Relaxed point defects in VAg6Cl8 (Fm-3m)

Each is one defect in a periodic cell, named by the atoms that it adds and removes. Nearby atoms may have rearranged, and its site needn't be the most stable one. Unless it was free, the lattice is the bulk crystal's, which may come from another functional.

One Ag vacancy (Ag35Cl48V6), relaxed in r2SCAN+rVV10:
89
Lattice="5.4724 10.9447 -5.4724 -5.4724 -5.4724 -10.9447 0 16.4171 16.4171" pbc="T T T"
Cl 0.04 5.463 -13.91
Ag 0.024 8.196 -13.663
Cl -2.501 0.012 -10.939
Ag -2.718 2.748 -10.921
Cl 0.005 8.445 -10.934
Cl -0.036 10.965 -8.47
Ag -2.722 0 -8.195
Cl -2.735 2.729 -8.18
Ag -0.018 8.229 -8.195
Cl 2.73 8.234 -8.202
Ag 2.724 10.944 -8.196
Ag -2.751 5.475 -8.147
Cl 0.018 5.472 -7.963
Ag -2.725 -2.717 -5.474
Cl -2.999 0.018 -5.48
Cl 0.009 2.974 -5.482
Cl -2.455 5.473 -5.477
V -0.005 5.472 -5.468
Cl 0.01 7.97 -5.483
Ag 2.723 8.229 -5.454
Cl -0.011 13.919 -5.462
Ag -2.765 2.801 -5.408
Ag -2.764 8.144 -5.425
Cl 2.998 10.965 -5.436
Cl 0.004 5.473 -3.018
Cl -0.018 16.417 -2.981
Ag -5.426 2.8 -2.764
Cl -2.744 2.655 -2.729
Ag -0.065 2.801 -2.707
Ag 2.675 5.475 -2.722
Ag -0.047 8.144 -2.708
Cl 2.728 8.223 -2.717
Cl -2.729 8.29 -2.743
Ag -2.724 10.946 -2.749
Ag 2.759 10.945 -2.713
Ag 0.018 13.66 -2.749
Cl 2.755 13.666 -2.744
Cl 0.036 10.924 -2.475
Ag -2.707 8.144 -0.064
Cl 0.025 2.493 0.029
Ag -2.708 2.8 -0.046
V -5.468 5.473 -0.005
Cl -3.018 5.472 0.004
Cl 0.029 8.452 0.025
Cl -2.474 10.927 0.008
V 0.012 10.944 0.01
Cl 2.507 10.954 0.04
Cl -0.004 13.445 -0.011
Ag 2.736 13.681 0
Cl 2.965 16.407 -0.04
Ag 2.718 19.141 -0.024
Cl -0.011 19.39 -0.005
Cl -0.006 10.957 2.501
Ag -2.721 5.469 2.675
Cl -2.738 8.216 2.708
Ag 0 8.209 2.736
Ag -2.75 10.945 2.722
Cl -2.765 13.673 2.735
Ag -0.024 13.693 2.718
Cl 2.717 13.696 2.744
Ag 2.713 16.417 2.713
Cl 2.744 19.138 2.717
Ag 0 19.153 2.736
Cl 0.006 5.46 2.972
Cl -0.04 16.427 2.965
Cl -0.029 7.965 5.448
Cl -0.025 13.924 5.444
Cl 2.475 16.397 5.436
V -0.012 5.473 5.462
V -5.462 10.945 5.485
Cl -2.972 10.932 5.466
Ag -2.736 13.681 5.472
V -0.01 16.417 5.46
Cl 0.011 18.917 5.477
Ag 2.749 19.132 5.454
Cl 2.981 21.89 5.49
Cl -0.008 16.4 7.946
Ag -2.675 10.942 8.194
Ag 0.064 13.616 8.179
Cl -2.708 13.688 8.21
Ag -0.002 19.134 8.22
Cl 2.742 19.128 8.202
Ag 2.736 21.889 8.209
Cl -0.004 10.944 8.49
Ag 2.725 19.134 10.946
Cl 2.491 21.889 10.927
Cl -0.009 13.443 10.954
Ag 0.001 13.7 13.67
Cl 0.008 16.435 13.943
